Relaxed structures: P63/mmc Cd(0001) on Fm-3m TiC(100)

6 cells of Cd(0001) on 5 of TiC(100), with [11-20] along [011]; the film is strained by +2.6% and −1.3% in the plane and −1.7% along its normal. The learned potential PET-MAD placed the film on the substrate, for up to three pairs of terminations. DFT then relaxed up to 6 Å on each side of the interface, with the rest of the substrate held and the rest of the film rigid, and the same atoms of each slab alone.

The interface (C30Cd30Ti30), relaxed in r2SCAN+rVV10:
90
Lattice="3.0589 0 0 0 15.2945 0 0 0 38.4" pbc="T T F"
C 3.058 0 6.962
C 3.058 3.059 6.962
C 3.058 6.118 6.962
C 3.058 9.177 6.962
C 3.058 12.236 6.962
Ti 1.528 1.53 7.063
Ti 1.528 4.589 7.063
Ti 1.528 7.648 7.063
Ti 1.528 10.707 7.063
Ti 1.528 13.766 7.063
C 1.528 1.529 9.135
C 1.528 4.588 9.135
C 1.528 7.647 9.135
C 1.528 10.706 9.135
C 1.528 13.764 9.135
Ti 3.058 0.002 9.152
Ti 3.058 3.061 9.152
Ti 3.058 6.12 9.152
Ti 3.058 9.178 9.152
Ti 3.058 12.237 9.152
C 3.059 -0.001 11.289
Ti 1.528 1.532 11.296
C 3.059 3.058 11.289
Ti 1.528 4.591 11.296
C 3.059 6.117 11.289
Ti 1.528 7.649 11.296
C 3.059 9.176 11.289
Ti 1.528 10.708 11.296
C 3.059 12.235 11.289
Ti 1.528 13.767 11.296
Ti 3.058 0.001 13.442
Ti 0 3.061 13.445
Ti 3.058 6.119 13.449
Ti 3.057 9.176 13.446
Ti 3.058 12.235 13.442
C 1.529 1.532 13.46
C 1.529 4.59 13.466
C 1.528 7.648 13.466
C 1.528 10.706 13.461
C 1.529 13.766 13.457
C 0 -0.001 15.625
Ti 1.53 1.526 15.58
C 0.001 3.06 15.634
Ti 1.529 4.59 15.59
C 3.058 6.119 15.648
Ti 1.527 7.65 15.592
C 3.055 9.178 15.636
Ti 1.526 10.71 15.582
C 3.057 12.236 15.627
Ti 1.528 13.764 15.575
Ti 0.003 3.051 17.686
Ti 3.057 6.12 17.709
Ti 3.053 9.187 17.694
Ti 3.055 12.245 17.686
Ti 0.001 15.284 17.683
C 1.534 1.524 17.786
C 1.528 4.588 17.807
C 1.528 7.648 17.807
C 1.521 10.715 17.794
C 1.528 13.765 17.785
Cd 1.625 1.347 20.089
Cd 1.514 4.31 20.11
Cd 1.539 7.96 20.12
Cd 1.415 10.867 20.12
Cd 1.536 13.755 20.155
Cd 3.05 6.146 21.788
Cd 0.121 2.465 22.341
Cd 2.875 10.049 22.582
Cd 1.054 12.587 22.993
Cd 2.169 15.166 22.959
Cd 1.552 4.516 23.708
Cd 1.452 7.815 23.675
Cd 1.468 1.062 26.13
Cd 2.998 3.611 26.13
Cd 1.468 6.161 26.13
Cd 2.998 8.71 26.13
Cd 1.468 11.259 26.13
Cd 2.998 13.808 26.13
Cd 2.998 0.183 28.809
Cd 1.468 2.732 28.809
Cd 2.998 5.281 28.809
Cd 1.468 7.83 28.809
Cd 2.998 10.38 28.809
Cd 1.468 12.929 28.809
Cd 1.462 1.1 31.589
Cd 2.991 3.649 31.589
Cd 1.462 6.198 31.589
Cd 2.991 8.747 31.589
Cd 1.462 11.296 31.589
Cd 2.991 13.845 31.589

The strained slab of P63/mmc Cd(0001) alone (Cd30), relaxed in r2SCAN+rVV10:
30
Lattice="3.0589 0 0 0 15.2945 0 0 0 24" pbc="T T F"
Cd 1.515 1.072 6.583
Cd 3.045 3.619 6.583
Cd 1.512 6.169 6.576
Cd 3.041 8.719 6.581
Cd 1.512 11.268 6.585
Cd 3.043 13.817 6.572
Cd 3.043 1.969 9.306
Cd 1.512 4.519 9.304
Cd 3.047 7.066 9.301
Cd 1.514 9.615 9.307
Cd 3.044 12.166 9.302
Cd 1.514 14.714 9.302
Cd 1.515 1.096 12.012
Cd 3.045 3.645 12.012
Cd 1.515 6.194 12.012
Cd 3.045 8.743 12.012
Cd 1.515 11.292 12.012
Cd 3.045 13.841 12.012
Cd 3.045 0.216 14.691
Cd 1.515 2.765 14.691
Cd 3.045 5.314 14.691
Cd 1.515 7.864 14.691
Cd 3.045 10.413 14.691
Cd 1.515 12.962 14.691
Cd 1.508 1.133 17.471
Cd 3.038 3.682 17.471
Cd 1.508 6.231 17.471
Cd 3.038 8.78 17.471
Cd 1.508 11.329 17.471
Cd 3.038 13.878 17.471
